Relaxed point defects in AlFe2B2 (Cmmm)

Each is one defect in a periodic cell, named by the atoms that it adds and removes. Nearby atoms may have rearranged, and its site needn't be the most stable one. Unless it was free, the lattice is the bulk crystal's, which may come from another functional.

One interstitial H atom (Al9B18Fe18H, net moment 27.5 μB), relaxed in r2SCAN with the lattice free:
46
Lattice="-0.001 0 -8.6159 4.3467 -5.4745 -5.7435 -4.3467 -5.4745 5.7435" pbc="T T T"
Al 4.279 -5.474 -11.432
Fe 2.877 -7.089 -10.043
Fe 2.877 -3.86 -10.043
B 1.433 -7.726 -8.617
Al 1.44 -5.474 -8.612
Al 4.332 -5.474 -8.61
B 1.433 -3.222 -8.617
Fe -0.009 -7.087 -7.17
Fe 2.878 -7.087 -7.176
Fe -0.009 -3.861 -7.17
Fe 2.878 -3.861 -7.176
Al 4.278 -5.474 -5.783
B -0.016 -8.694 -5.731
B -1.464 -7.728 -5.736
B 1.436 -7.726 -5.728
Al -1.464 -5.474 -5.736
Al 1.428 -5.474 -5.733
B -1.464 -3.22 -5.736
B 1.436 -3.222 -5.728
B -0.016 -2.254 -5.731
Fe -2.915 -7.075 -4.296
Fe -0.009 -7.089 -4.303
Fe 2.888 -7.081 -4.299
Fe -2.915 -3.873 -4.296
Fe -0.009 -3.86 -4.303
Fe 2.888 -3.867 -4.299
B -0.014 -8.695 -2.866
B -1.462 -7.729 -2.871
B 1.435 -7.736 -2.865
Al -1.411 -5.474 -2.913
Al 1.435 -5.474 -2.865
B -1.462 -3.219 -2.871
B 1.435 -3.213 -2.865
B -0.015 -2.253 -2.866
Fe -2.912 -7.107 -1.429
Fe -0.019 -7.081 -1.43
H -2.912 -5.474 -1.429
Fe -0.019 -3.867 -1.43
Fe -2.912 -3.841 -1.429
B -0.016 -8.693 0.003
B -1.461 -7.729 0.011
B -1.461 -3.219 0.011
B -0.016 -2.255 0.003
Al -1.409 -5.474 0.054
Fe -2.91 -7.075 1.437
Fe -2.91 -3.873 1.437
